Relaxed surfaces of Na5WSbSe8 (Fdd2)

Miller indices refer to the conventional cell with roughly a = 27.8 Å, b = 29.4 Å, c = 8.2 Å. A slab's termination, or an adsorbate's site, needn't be the most stable one. Unless it was free, the lattice is the bulk crystal's, which may come from another functional.

A (311) slab (40 Na, 8 Sb, 64 Se and 8 W atoms), relaxed in r2SCAN+rVV10 with the first 41 atoms held:
120
Lattice="15.075 0 0 -3.3082 18.2852 0 0 0 27.8051" pbc="T T F"
Se -0.836 17.755 11.606
Se 13.122 0.027 11.675
Se 12.58 8.374 11.992
Se 2.525 8.921 11.972
Na 12.218 11.56 12.268
Se 12.266 14.486 12.267
Na 13.861 2.783 12.718
Se 0.062 11.739 12.794
Se 9.69 10.259 12.883
W 8.059 11.881 12.944
Sb 3.742 16.554 12.874
Se 3.303 2.883 13.135
Se -0.049 5.504 13.306
Se 5.928 15.482 13.367
Na -3.112 17.285 13.416
Se 5.043 6.465 13.599
Se 6.934 0.638 13.662
Na 6.064 3.732 13.83
Na 0.063 8.6 13.807
Se 6.089 10.923 13.758
Na 7.06 18.156 13.876
Se 10.063 6.353 14.135
Na 7.6 8.215 14.131
Se 1.977 15.313 14.097
Na 4.118 13.19 14.22
Na 0.643 18.147 14.287
Se 8.636 13.584 14.389
Na 3.905 9.113 14.569
Se 0.596 1.553 14.832
Se 11.72 2.301 14.789
Na 11.443 8.878 14.766
Se -1.33 15.834 15.215
Na 11.396 14.124 15.344
Se 9.615 16.786 15.311
Na 12.89 5.009 15.362
Se 12.859 11.512 15.406
Se 8.413 3.313 15.493
Se 2.143 11.274 15.52
Se 2.153 7.022 15.608
Sb 13.485 0.884 15.803
W 9.238 5.379 16.082
Na -0.423 12.626 7.854
Se 12.608 1.261 8.104
Na 9.598 12.624 8.746
Na 13.638 3.892 8.788
Na 5.513 4.213 8.805
Se 10.443 15.359 8.849
Se -0.529 15.177 8.922
Se 1.215 10.766 9.111
Se 12.245 11.773 9.249
Se 7.329 16.607 9.275
Se -0.112 6.483 9.363
Se 4.361 1.777 9.509
Na 11.768 18.053 9.459
Se 4.189 6.542 9.598
Na -1.077 9.226 9.715
Sb 12.433 14.258 9.802
W 11.543 0.327 9.95
Se 0.784 2.634 10.351
Se 3.18 16.519 10.457
Na 5.479 14.777 10.575
Na 6.909 1.145 10.827
Se 9.882 1.671 10.802
Se 7.628 12.701 10.773
Se 11.905 4.378 11.005
Se 7.587 8.246 11.048
Na 5.291 10.079 10.985
Se 7.326 4.28 11.065
W 2.757 1.731 11.189
Na 9.637 6.114 11.28
Sb 5.982 6.383 11.297
Na 2.165 5.44 11.409
Sb 13.582 6.161 11.408
W 1.764 11.026 11.361
Se 3.504 12.557 11.402
Na 0.785 14.833 11.517
Na 9.169 15.349 11.665
Se 13.622 7.86 16.351
Se 4.279 3.247 16.451
Na 6.696 1.283 16.731
Na 4.714 6.122 16.741
Na 7.681 11.654 16.84
Se 7.576 6.707 16.949
Se 5.256 13.38 16.937
Se 5.666 17.581 16.856
Na 3.121 15.581 16.956
Se 5.448 9.374 17.114
Se 9.69 9.411 17.063
W 0.468 6.833 17.19
Sb 3.882 11.329 17.295
Sb 11.359 11.225 17.394
W -0.56 16.083 17.381
Se 1.012 17.81 17.37
Na 1.622 1.63 17.56
Na 10.503 2.05 17.639
Se 0.056 4.593 17.551
Na 0.106 10.847 17.581
Se 10.927 5.137 17.679
Se 10.153 13.335 17.927
Se 0.424 14.1 18.07
Se 13.396 1.212 18.246
Na 9.688 16.603 18.216
Na 11.668 7.906 18.614
Se -2.288 16.666 18.807
Sb 4.767 3.408 18.914
W 5.772 17.102 19.147
Se 0.958 7.885 19.201
Se 12.832 10.664 19.321
Na -2.292 13.679 19.331
Na 3.822 8.56 19.379
Se 6.891 2.28 19.461
Se 7.346 15.433 19.535
Se 4.622 5.787 19.644
Se 2.965 11.378 19.593
Na 4.865 13.687 19.804
Na 1.848 4.995 19.917
Se 3.679 16.326 19.898
Se 2.872 2.256 20.092
Na 5.023 0.222 20.224
Se 9.706 0.687 20.296

A (110) slab (40 Na, 8 Sb, 64 Se and 8 W atoms), relaxed in r2SCAN+rVV10 with the first 74 atoms held:
120
Lattice="8.1545 0 0 0 20.1572 0 0 0 35.152" pbc="T T F"
Se 2.657 2.865 11.947
Na 0.404 14.385 12.162
Se 6.832 16.773 12.246
Se 2.217 7.29 12.506
Se 6.288 7.697 12.482
Na 0.412 9.708 12.54
Na 4.001 9.708 12.54
Na 1.963 19.786 12.54
Na 6.528 19.786 12.54
Se 6.288 11.718 12.598
Se 2.217 12.126 12.575
Se 6.832 2.642 12.834
Na 0.404 5.03 12.918
Se 2.657 16.55 13.133
Na 4.475 14.086 13.526
Na 4.314 2.556 14.363
Se 4.25 19.77 14.551
Se 4.258 5.453 14.722
W 5.749 7.205 14.702
Sb 1.608 12.134 14.979
W 3.71 17.534 14.961
Se 0.179 19.732 14.958
Sb 7.724 1.977 15.055
Se 8.075 13.941 15.33
Na 6.353 11.421 15.533
Se 5.675 16.447 15.492
Se 0.716 9.89 15.562
Se 1.651 3.217 15.672
Se 7.714 6.635 15.769
Se 4.695 8.996 15.752
Se 3.69 12.706 16.241
Se 2.219 17.449 16.712
Se 6.036 2.261 16.874
Na 2.436 0.454 16.952
Na 6.52 19.236 17.201
Na 3.927 4.595 17.482
Na 1.889 14.66 17.468
Na 8.005 4.371 17.67
Na 5.966 14.463 17.684
Na 2.442 9.887 17.951
Na 6.513 8.512 18.2
Se 1.959 6.705 18.278
Se 6.297 11.674 18.44
Se 7.767 16.417 18.911
Se 3.636 2.331 19.383
Se 0.618 20.127 19.4
Se 5.728 5.749 19.48
Na 2.276 17.702 19.619
Se 4.793 19.233 19.59
Se 1.598 12.676 19.66
Se 3.997 15.182 19.822
Sb 3.646 6.989 20.097
Se 4.256 9.391 20.194
W 7.788 11.589 20.191
Sb 5.685 16.989 20.173
W 1.672 1.761 20.45
Se 0.181 3.513 20.43
Se 0.173 9.353 20.601
Na 0.237 6.409 20.789
Na 0.398 15.037 21.626
Se 6.734 12.573 22.019
Na 4.481 3.936 22.234
Se 2.755 6.323 22.318
Se 6.294 1.676 22.646
Na 2.451 9.337 22.612
Na 6.04 9.337 22.612
Se 6.294 16.997 22.577
Se 2.211 17.405 22.554
Na 4.489 19.415 22.612
Na 8.079 19.415 22.612
Se 2.211 1.269 22.67
Se 2.755 12.35 22.906
Na 4.481 14.738 22.99
Se 6.734 6.101 23.205
Se 2.547 1.675 8.167
Na 1.921 4.414 8.221
Na 6.639 14.716 8.176
Se 5.848 17.456 8.242
Na 6.165 0.223 8.47
Na 2.44 18.865 8.62
Se 3.747 6.393 8.946
Se 1.409 16.154 9.195
Na 6.367 7.891 9.321
Se 7.82 12.441 9.289
Se 0.724 9.427 9.473
Se 4.675 10.274 9.484
Se 5.705 2.927 9.697
Se 8.055 5.477 9.81
Se 4.379 13.917 10.045
Sb 7.655 17.492 10.024
Sb 1.669 7.254 10.084
W 3.752 1.824 10.168
Se 0.194 19.88 10.193
W 5.791 12.092 10.341
Na 4.244 16.676 10.705
Se 4.279 19.772 10.757
Na 4.484 5.415 11.646
Na 0.407 3.551 23.506
Se 0.202 9.351 24.395
Na 0.167 12.447 24.447
W 1.714 17.031 24.811
W 7.829 7.142 24.984
Se 4.271 9.243 24.959
Sb 5.747 1.712 25.068
Sb 3.578 11.631 25.128
Se 0.302 15.206 25.107
Se 3.978 3.489 25.342
Se 1.627 6.039 25.455
Se 0.598 18.849 25.668
Se 4.801 19.696 25.679
Na 2.289 1.075 25.831
Se 3.742 16.682 25.863
Se 5.486 12.969 25.957
Se 7.824 2.572 26.206
Na 6.517 10.258 26.532
Na 2.088 8.742 26.682
Na 5.998 4.552 26.931
Se 1.77 11.667 26.91
Se 6.624 7.291 26.985
Na 2.562 14.407 26.976

A (100) slab (20 Na, 4 Sb, 32 Se and 4 W atoms), relaxed in r2SCAN+rVV10 with the first 23 atoms held:
60
Lattice="8.1545 0 0 -4.0772 14.5132 0 0 0 28.9242" pbc="T T F"
Se 1.598 2.804 12.509
W -0.367 10.559 12.521
Na 5.966 0.146 12.692
Na 2.451 7.257 12.701
Na 6.04 7.257 12.701
Na -2.188 14.367 12.711
W -0.367 3.954 12.881
Se 1.598 11.71 12.893
Se 6.297 2.679 14.083
Se 0.173 5.849 14.138
Se 4.256 5.54 14.404
Se -1.42 9.998 14.52
Se 3.997 13.401 14.749
Se 3.69 0.409 14.951
Se 2.755 9.222 15.004
Na 2.442 3.626 15.675
Na 0.398 12.045 15.947
Na 0.237 8.099 16.045
Sb 3.646 7.202 16.141
Sb -2.469 14.459 16.256
Na 6.353 0.843 16.352
Na 6.513 4.789 16.45
Na 4.481 10.883 16.722
Se 6.671 2.139 7.584
Se 5.511 6.907 7.806
Se 1.718 8.574 7.824
Se 0.888 12.797 7.888
Na 4.724 3.877 8.921
Sb 5.865 0.29 8.999
Na 0.075 6.396 8.962
Na -1.61 13.749 9.031
Sb 3.463 7.403 9.12
Na -1.671 9.38 9.197
Na 0.475 2.466 9.758
Na 2.242 10.94 9.807
Se 2.53 5.342 10.189
Se 3.765 14.057 10.38
Se 4.072 1.226 10.514
Se 6.766 4.614 10.907
Se 4.167 8.938 10.97
Se -1.822 11.813 11.238
Se 0.189 8.624 11.345
Se 0.692 1.961 17.39
Se 5.738 7.699 17.383
Se 1.995 6.043 17.627
Se 4.65 2.654 17.882
Se 2.383 12.696 18.036
Se -1.805 12.833 18.019
Se -0.18 9.897 18.593
Na 4.414 6.448 19.539
W 1.653 10.988 19.521
Na 0.335 14.352 19.474
Na -3.858 14.452 19.511
Se -0.875 4.83 19.574
Na 0.826 7.49 19.799
W 5.606 3.255 19.94
Se 3.338 9.452 19.902
Se 6.391 1.372 21.06
Se 3.928 4.153 21.222
Se 0.997 11.976 21.468

A (511) slab (60 Na, 12 Sb, 96 Se and 12 W atoms), relaxed in r2SCAN+rVV10 with the first 92 atoms held:
180
Lattice="15.075 0 0 -5.5137 24.1014 0 0 0 30.7528" pbc="T T F"
W 2.727 2.143 11.824
Na 4.118 13.972 11.887
Sb 10.177 20.157 11.931
Se 6.089 11.662 12.006
Se 9.615 17.726 12.049
Se 0.974 22.605 11.967
Se -1.33 16.781 12.193
Na 0.063 9.424 12.632
Na 3.322 20.756 12.616
Se 13.122 0.59 12.703
Na 11.396 15.156 12.743
Se 2.472 0.033 12.775
Se -0.049 6.301 12.918
Na 13.861 3.52 13.027
Se 5.043 7.304 12.962
Na 7.6 9.132 13.041
Na 3.905 10.11 13.241
Se 5.599 18.989 13.23
Se 3.303 3.72 13.405
Na -1.58 21.285 13.448
Na 7.078 21.694 13.405
Se 10.063 7.329 13.509
Na 11.443 9.932 13.491
Se -2.216 12.643 13.455
Se 2.143 12.441 13.624
Se 1.174 19.103 13.78
Na 6.064 4.715 13.867
Na 3.147 16.786 13.893
W -0.505 17.533 14.205
Se 10.06 21.134 14.23
Sb 1.537 23.287 14.302
Se 6.934 1.677 14.476
Na 0.196 0.029 14.645
Se 5.283 14.777 14.552
Se 2.153 8.345 14.769
Na 10.368 0.987 14.874
Na 7.615 13.039 14.874
Na 12.89 6.333 15.032
Na 10.013 18.3 14.96
Se 3.723 22.373 15.047
Se 11.72 3.568 15.152
Na 3.951 1.081 15.274
Se 0.32 15.671 15.331
Se 0.596 2.854 15.38
Se -1.449 9.27 15.361
Sb 3.847 12.925 15.365
Se -2.144 18.604 15.425
Sb 11.384 12.858 15.458
Se 10.375 15.146 15.486
W 5.854 18.779 15.535
Se 8.413 4.724 15.582
W 9.238 6.872 15.637
Se 9.681 11.054 15.569
Na 0.077 12.431 15.727
Se 5.322 10.96 15.815
Se -0.229 22.39 15.796
Se 7.485 17.193 15.88
Na 4.681 7.836 16.115
Se 7.599 8.374 16.251
W 0.522 8.535 16.381
Na 1.912 20.365 16.444
Sb 13.485 2.448 16.488
Se 4.283 4.897 16.523
Se 6.43 20.788 16.51
Se 12.923 0.018 16.605
Se 3.883 18.055 16.562
Se -3.535 23.174 16.749
Na 6.631 3.048 17.173
Na -2.143 15.817 17.188
Se 0.267 6.426 17.331
Se 10.917 6.982 17.259
Na 9.191 21.549 17.3
Se -2.255 12.694 17.475
Se 2.837 13.697 17.519
Na 11.655 9.912 17.583
Na 5.395 15.525 17.597
Se 8.907 1.281 17.787
Na 1.7 16.503 17.798
Na 1.728 3.576 18.004
Na 10.386 3.986 17.962
Se 1.098 10.113 17.962
Na 9.237 16.325 18.047
Se 10.654 19.036 18.011
Se 7.857 13.722 18.065
Se -0.062 18.834 18.18
Se 4.482 1.395 18.336
Na 3.859 11.108 18.423
Na 0.942 23.179 18.45
Se 13.369 3.425 18.786
W -2.71 23.926 18.761
Sb 4.845 5.579 18.859
Se 4.728 8.07 19.032
Se 0.924 10.962 7.34
Se 3.343 16.232 7.343
Na 5.615 14.567 8.038
Na -0.325 8.751 8.634
Se 7.626 12.52 8.618
Na 1.499 14.545 8.709
Na 5.471 3.962 8.832
Se 12.561 0.805 8.924
Se -0.047 6.005 8.887
Na 13.512 3.492 8.968
Se 4.175 6.437 9.081
Se 3.67 12.56 9.278
Na 5.542 10.211 9.398
W 1.716 11.313 9.476
Sb 3.77 17.014 9.663
Se 3.606 19.465 9.868
Se 7.646 8.353 10.09
Se 4.328 1.803 10.182
Na -3.203 17.891 10.309
Se 5.926 16.044 10.448
Se 2.179 9.301 10.55
Na 6.921 18.727 10.642
Se 8.369 21.22 10.634
Na 9.547 23.923 10.614
Na -2.646 11.731 10.695
Se 0.16 12.58 10.661
Se 0.748 2.794 10.8
Na 9.575 6.293 10.822
Sb 5.983 6.652 10.754
Se 12.753 8.805 10.786
Sb -1.468 6.432 10.896
W 8.036 12.367 10.899
Na 0.917 18.762 10.923
Se -2.686 20.575 10.864
W 11.52 0.475 10.987
Se 11.877 4.653 11.012
Se 5.051 22.502 10.951
Se 7.265 4.521 11.053
Na 2.186 5.697 11.119
Se 2.008 16.008 11.141
Se 9.733 10.819 11.197
Se 9.895 2.05 11.46
Na 6.933 1.406 11.576
Se 8.658 14.378 11.816
Se 3.086 21.17 19.063
Na 8.265 7.4 19.296
Na 13.019 6.32 19.377
Na 5.557 19.513 19.364
Na 13.106 0.566 19.478
Se 9.527 10.024 19.545
Na 10.594 12.785 19.546
Se 7.013 4.66 19.628
Na 1.886 7.512 19.628
Se -3.548 15.8 19.754
Se -1.668 9.127 19.901
Sb 1.655 19.32 19.903
Se -1.811 22.151 19.936
Se 1.124 0.854 19.991
Se 0.188 14.988 20.018
Se 7.999 21.504 19.998
W 9.083 1.177 20.13
Sb 9.241 19.346 20.059
W 7.006 13.464 20.241
Na -2.165 18.994 20.16
Se 2.994 4.752 20.326
Se 3.201 17.39 20.304
Se 7.623 17.482 20.27
Na 2.894 14.21 20.443
Se 5.928 11.429 20.494
Se 5.513 15.166 20.707
Se 5.15 23.703 20.77
Na 5.144 2.819 20.936
Se 9.743 3.203 20.93
Se 10.571 6.417 20.921
Sb 11.202 8.826 21.049
Se 7.006 0.578 21.075
W -1.874 14.897 21.139
Na -4.492 22.242 21.32
Se -2.35 12.746 21.684
Se 8.724 13.657 21.794
Na 2.665 22.158 21.764
Se -4.32 19.378 22.036
Na 8.507 10.733 22.14
Na 9.91 16.513 22.101
Se 0.6 19.933 22.052
Na 0.794 17.034 22.201
Se -1.859 16.184 23.068
Se 10.91 9.758 23.284

A (331) slab (40 Na, 8 Sb, 64 Se and 8 W atoms), relaxed in r2SCAN+rVV10 with the first 69 atoms held:
120
Lattice="18.5821 0 0 8.0516 17.1878 0 0 0 29.3448" pbc="T T F"
Se 16.819 6.185 11.887
Se 1.386 1.266 12.014
Na 13.32 2.773 11.993
Na 22.285 12.514 12.03
Na 3.973 2.869 12.113
Se 12.937 16.821 12.096
Na 18.49 3.812 12.201
Se 15.841 13.411 12.248
Se 9.726 14.732 12.194
Se 18.405 9.31 12.301
Sb 8.139 2.667 12.533
Na 11.883 10.16 12.593
Se 6.43 4.438 12.845
Se 10.383 3.71 12.864
W 14.933 7.084 12.851
Na 12.815 13.856 12.948
Se 20.73 5.546 13.012
Se 22.358 9.603 12.968
Se 19.017 16.125 13.077
Se 13.36 5.452 13.276
Na 8.58 6.337 13.424
Na 15.948 10.641 13.409
Na 6.713 10.791 13.445
Se 19.844 12.814 13.653
Sb 16.174 1.713 13.834
Sb 20.113 10.347 13.77
Se 9.543 11.682 13.845
Se 11.01 7.83 14.171
Se 24.03 13.287 14.239
Na 22.106 15.815 14.192
Se 7.751 0.976 14.333
Se 25.132 16.639 14.296
Na 18.458 7.044 14.471
Na 10.622 1.381 14.73
Se 13.821 1.725 14.68
Se 13.361 11.414 14.818
Se 15.524 8.024 14.907
Na 4.943 0.03 15.015
Na 0.968 1.028 15.015
Se 17.617 3.378 14.981
Se 3.55 2.628 15.119
W 2.958 4.889 15.093
Sb 9.566 9.577 15.188
Se 14.739 14.89 15.256
Se 10.553 15.622 15.435
Se 4.845 6.144 15.496
Se 7.214 8.806 15.537
Na 6.483 3.44 15.819
Na 22.597 8.907 15.87
Na 15.187 4.689 16.013
Se 19.726 9.439 16.067
W 14.662 12.788 16.189
Na 12.943 8.8 16.311
Se 16.86 12.035 16.329
W 23.953 13.339 16.538
Se 18.834 15.931 16.54
Se 8.755 5.399 16.554
Na 10.71 12.917 16.597
Na 20.001 12.914 16.595
Se 19.967 5.2 16.751
Se 11.452 2.896 17.071
Na 16.917 9.225 17.214
Se 22.652 15.165 17.197
Na 16.004 16.672 17.177
Se 7.569 13.532 17.279
Na 25.239 16.768 17.296
Na 13.122 0.523 17.384
Se 10.473 10.122 17.431
Se 22.94 11.444 17.377
Na 17.207 13.728 7.709
Se 14.911 14.962 8.736
Na 12.148 14.411 8.802
Se 16.475 11.239 8.902
Se 10.596 16.688 9.036
Se 19.192 14.489 9.666
Se 12.314 0.853 9.98
Sb 14.931 12.809 10.02
Na 10.316 2.85 10.059
Se 7.842 1.642 10.3
Se 12.551 12.169 10.414
W 20.226 16.01 11.074
Na 18.211 12.155 11.206
W 10.725 16.629 11.342
Se 16.158 2.086 11.375
Na 20.667 7.883 11.409
Se 14.161 8.744 11.437
Se 22.453 15.347 11.379
Na 16.132 16.195 11.477
Na 25.631 16.664 11.481
Se 13.105 6.069 17.426
Na 7.457 10.677 17.741
Sb 10.824 16.536 17.723
Se 4.954 0.58 17.978
Se 0.981 1.067 18.02
W 9.523 3.777 18.027
Se 17.058 6.403 17.962
Na 3.103 2.937 18.064
Na 10.541 7.094 18.249
Se 13.646 12.817 18.26
Se 15.632 2.142 18.395
Se 7.875 2.186 18.35
Se 14.563 9.524 18.829
Sb 14.826 7.054 18.954
Sb 18.753 15.484 19.016
Na 16.597 12.556 19.291
Se 19.562 13.13 19.397
Se 10.626 14.873 19.542
Na 12.964 3.846 19.617
Na 13.529 15.439 19.648
Se 16.393 15.419 19.803
Na 16.893 4.515 20.084
Se 10.061 4.757 20.053
Na 21.914 14.716 20.17
Se 20.274 17.055 20.16
Se 24.488 16.095 20.336
W 16.055 1.219 20.523
Na 8.687 16.843 20.586
Se 14.584 5.88 21.098
Se 17.946 2.199 21.472
Se 14.287 1.675 21.878

A (131) slab (40 Na, 8 Sb, 64 Se and 8 W atoms), relaxed in r2SCAN+rVV10 with the first 51 atoms held:
120
Lattice="14.5706 0 0 3.4227 18.669 0 0 0 28.5578" pbc="T T F"
Se 7.312 8.192 11.738
Na 9.452 10.317 11.841
Se 11.984 16.234 11.806
Sb 3.994 0.844 11.926
W 10.413 14.554 11.855
Sb 5.815 10.158 11.951
Se 3.151 3.153 12.284
W 3.128 15.061 12.265
Se 13.456 2.758 12.376
Se 1.449 6.156 12.526
Na 4.716 6.605 12.506
Na 6.91 15.851 12.615
Se 7.156 12.067 12.803
Na 10.741 18.648 12.849
Se 16.792 13.045 12.926
Na 0.021 0.046 12.998
Se 14.338 10.608 13.25
Sb 12.42 9.031 13.516
Se 3.979 9.491 13.512
Na 14.146 17.228 13.496
W 7.786 4.558 13.708
Se 9.999 5.279 13.709
Se 9.506 14.327 13.964
Na 10.861 2.338 14.089
Se 4.184 15.987 14.133
Se 8.087 18.386 14.055
Se 7.593 2.412 14.531
Na 8.447 8.149 14.52
Na 15.744 8.309 14.554
Se 10.582 10.262 14.639
Na 5.024 12.618 14.763
Na 12.309 12.62 14.765
Se 14.441 14.652 14.895
Na 4.317 3.099 14.99
Se 6.428 5.927 15.029
Se 13.09 7.184 15.062
Se 12.572 0.012 15.278
Se 1.573 1.438 15.636
Se 12.126 17.99 15.662
Se 13.194 3.693 15.769
Se 2.559 5.695 15.784
Na 5.996 17.361 16.011
Na 4.579 7.973 16.078
Na 9.618 16.409 16.08
W 13.93 1.589 16.341
Se 6.507 10.181 16.367
Se 7.053 14.52 16.415
Na 16.737 15.958 16.406
Na 11 5.485 16.472
Sb 13.1 15.884 16.584
Se 2.417 9.833 16.697
Na 12.773 3.766 7.736
Se 13.29 1.135 8.677
Se 14.983 4.988 9.127
Na 5.99 8.15 9.215
Na 7.857 17.446 9.194
Se 3.95 6.254 9.599
Se 15.623 8.653 9.586
Se 10.803 4.184 9.692
Se 4.867 10.696 9.692
Na 4.858 3.597 10.104
Na 6.645 12.941 10.148
W 1.7 6.537 10.248
Se 5.955 0.89 10.302
Se 8.713 14.998 10.277
Na 0.94 2.314 10.398
Sb 11.955 2.122 10.511
Na 8.491 2.609 10.484
Na 13.351 10.208 10.528
Se 4.61 14.815 10.517
Se 5.625 18.234 10.786
Se 11.581 8.184 11.318
Se 11.512 12.561 11.324
Na 2.355 10.501 11.436
Se 16.057 16.484 11.446
Se 10.187 0.68 11.522
Se 7.044 4.761 11.503
Na 14.156 14.132 12.035
Na 12.742 5.581 12.164
Se 3.294 13.288 16.895
Na 11.903 9.106 17.276
Se 11.284 14.373 17.321
Se 9.31 3.268 17.362
Se 9.114 7.547 17.35
Se 13.67 11.493 17.36
Na 14.699 5.557 17.492
Se 8.242 18.34 17.608
Se 5.04 3.226 17.723
Na 7.136 5.308 18.01
W 8.105 9.587 17.957
Sb 5.104 14.595 18.041
Sb 3.534 5.19 18.069
Se 9.78 11.177 18.1
Na 10.489 0.649 18.198
W 15.296 10.098 18.278
Se 4.251 16.905 18.279
Se 14.565 16.362 18.53
Se 13.827 1.231 18.597
Na 15.53 13.504 18.617
Na 2.632 1.51 18.673
Na 4.381 10.98 18.727
Na 8.329 13.588 18.844
Se 4.898 7.083 18.854
Se 14.334 8.09 18.889
Se 11.869 5.76 19.347
Se 1.749 4.27 19.531
Sb 10.129 3.94 19.626
Se 7.807 0.174 19.837
Na 11.782 15.968 19.811
W 9.02 18.1 19.794
Se 7.144 9.347 20.026
Se 5.719 13.282 20.019
Se 16.212 11.089 20.155
Na 9.551 7.415 20.333
Na 6.361 2.745 20.354
Na 13.541 3.631 20.41
Se 8.919 15.91 20.532
Se 11.108 2.061 20.848
Se 8.174 4.977 20.769
Se 4.297 0.762 21.16

A (151) slab (60 Na, 12 Sb, 96 Se and 12 W atoms), relaxed in r2SCAN+rVV10 with the first 85 atoms held:
180
Lattice="14.5706 0 0 5.7046 24.3657 0 0 0 30.4323" pbc="T T F"
Sb 6.275 7.387 11.789
Se 7.122 17.41 12.073
Se 15.145 22.118 12.105
Se 9.331 11.199 12.364
Se 8.365 1.857 12.466
Na 9.6 6.319 12.466
Na 2.303 6.347 12.627
Na 13.005 4.783 12.738
Se 15.738 9.128 12.703
Se 5.433 9.534 12.712
Na 15.563 17.035 12.687
Na 3.883 0.002 12.813
Na 11.168 0.004 12.816
Na 9.143 19.542 12.926
Se 3.043 3.422 13.045
Na 15.025 11.952 12.99
Se 13.859 14.659 13.051
Se 13.3 1.939 13.449
Se 9.594 14.549 13.442
Se 6.946 5.765 13.569
Na 4.615 16.926 13.635
Se 3.73 12.382 13.696
Na 6.998 12.821 13.789
Se 11.071 21.608 13.758
Se 6.98 21.189 13.99
Sb 8.096 16.4 14.139
Na 11.734 16.581 14.072
Se 13.751 18.853 14.139
Na 13.143 8.294 14.256
Na 16.477 20.364 14.34
W 10.067 10.539 14.442
Se 12.281 11.237 14.623
Se 9.875 8.255 14.703
Se 14.854 5.744 14.826
Se 5.912 1.431 14.888
Na 8.477 3.344 15.036
Se 10.985 4.98 15.026
W 12.695 20.681 15.144
Se 2.155 0.029 15.175
Na 1.026 2.826 15.238
Na 4.855 4.284 15.207
Se 18.356 22.665 15.182
Na 6.599 8.806 15.319
Sb 11.959 2.71 15.392
Sb 14.702 14.918 15.373
Se 9.438 18.036 15.441
Se 3.855 7.036 15.53
Se 6.261 15.364 15.484
Se 16.62 16.511 15.509
Se 14.266 22.32 15.516
W 5.41 21.069 15.668
Se 4.503 18.952 15.805
Se 10.124 1.122 15.993
Se 8.71 11.535 16.063
Na 10.729 13.814 16.125
W 1.641 7.007 16.249
Se 15.475 9.186 16.221
Na 3.455 13.96 16.198
Na 9.192 21.747 16.204
Se 15.372 12.744 16.409
Sb 3.994 1.099 16.452
Se 4.841 11.121 16.736
Se 12.863 15.829 16.768
Se 7.049 4.911 17.027
Na 7.318 0.031 17.13
Se 11.788 19.935 17.129
Na 0.021 0.059 17.291
Se 13.456 2.84 17.366
Se 3.151 3.245 17.375
Na 13.282 10.746 17.35
Na 16.428 22.86 17.401
Na 7.306 18.079 17.476
Na 14.591 18.082 17.479
Na 6.861 13.254 17.589
Na 12.744 5.664 17.654
Se 11.578 8.37 17.714
Se 6.465 21.499 17.708
Se 7.312 8.261 18.105
Se 16.723 20.016 18.112
Se 10.369 23.842 18.232
Na 16.904 10.637 18.299
Se 1.449 6.093 18.359
Se 8.789 15.32 18.421
Na 4.716 6.532 18.452
Se 4.699 14.901 18.654
Se 9.239 23.527 7.452
Se 11.112 16.717 7.734
Na 17.614 23.122 8.039
Na 5.266 1.257 8.383
Se 16.013 20.879 8.364
Na 6.803 6.003 8.656
Se 12.154 20.846 8.659
Se 15.667 7.965 8.891
Se 7.446 3.23 9.03
Na 9.968 18.999 9.008
Se 3.461 3.237 9.24
Na 6.984 23.028 9.194
Sb 10.374 22.41 9.343
Se 10.38 0.752 9.489
Na 14.007 22.902 9.554
Se 14.393 16.859 9.678
W 12.125 16.383 9.779
Se 17.318 12.044 10.084
Na 14.835 13.865 10.11
Se 8.238 7.853 10.256
W 9.206 2.54 10.424
Se 4.515 6.371 10.381
Se 13.27 11.155 10.36
Se 11.747 14.184 10.365
Na 13.011 2.107 10.524
Se 14.879 4.495 10.544
Se 8.576 21.076 10.505
Na 3.189 9.161 10.624
Sb 16.896 21.124 10.646
Se 18.894 22.698 10.618
Se 10.714 4.261 10.675
Sb 14.32 8.91 10.676
Na 10.907 9.566 10.701
Na 7.067 10.618 10.661
Se 11.56 24.106 10.74
Na 8.892 15.344 10.788
W 1.991 2.978 10.985
Se 6.282 13.378 10.953
Se 1.172 0.8 11.117
Se 11.059 17.721 11.415
Se 12.448 7.378 11.471
Se 17.763 15.446 11.482
Na 12.926 20.088 11.468
Na 5.678 3.669 11.567
W 4.01 13.298 11.571
Na 5.686 20.161 11.681
Se 17.614 19.036 11.774
Se 11.26 12.423 18.71
Sb 5.764 10.091 18.836
Na 9.368 10.153 18.788
Na 10.895 2.06 18.884
Na 14.282 14.081 18.894
W 7.717 4.184 19.127
Se 7.694 1.863 19.324
Se 9.235 20.137 19.305
Se 18.24 23.782 19.393
Se 9.872 4.935 19.483
Na 4.679 2.327 19.706
Na 11.826 21.49 19.721
W 10.331 14.231 19.843
Se 16.044 16.408 19.828
Se 5.753 18.214 19.766
Se 14.4 22.94 19.837
Na 10.493 17.732 19.918
Na 19.051 20.942 19.987
Na 8.006 22.797 20.039
Se 1.32 1.176 20.108
Sb 12.367 8.461 20.068
Se 3.943 8.907 20.051
Se 7.136 11.722 20.076
Sb 15.295 20.608 20.051
Se 14.109 10.315 20.232
W 17.668 14.77 20.322
Se 13.343 19.075 20.304
Se 16.656 12.706 20.417
Na 8.394 7.275 20.646
Se 12.157 15.511 20.556
Se 6.221 5.053 20.691
Na 15.758 7.966 20.659
Se 13.322 6.326 20.766
W 13.735 0.783 20.923
Na 6.808 15.62 20.902
Sb 7.581 19.338 21.077
Se 12.622 2.762 21.222
Se 10.417 9.22 21.434
Na 18.074 17.99 21.442
Na 11.85 11.644 21.58
Se 9.302 13.448 21.725
Na 16.668 23.399 21.891
Na 14.263 17.029 21.967
Se 16.742 20.491 22.068
Se 6.58 21.351 22.092
Se 8.725 17.515 22.266
Se 4.083 15.229 22.365
Se 19.466 24.061 22.941
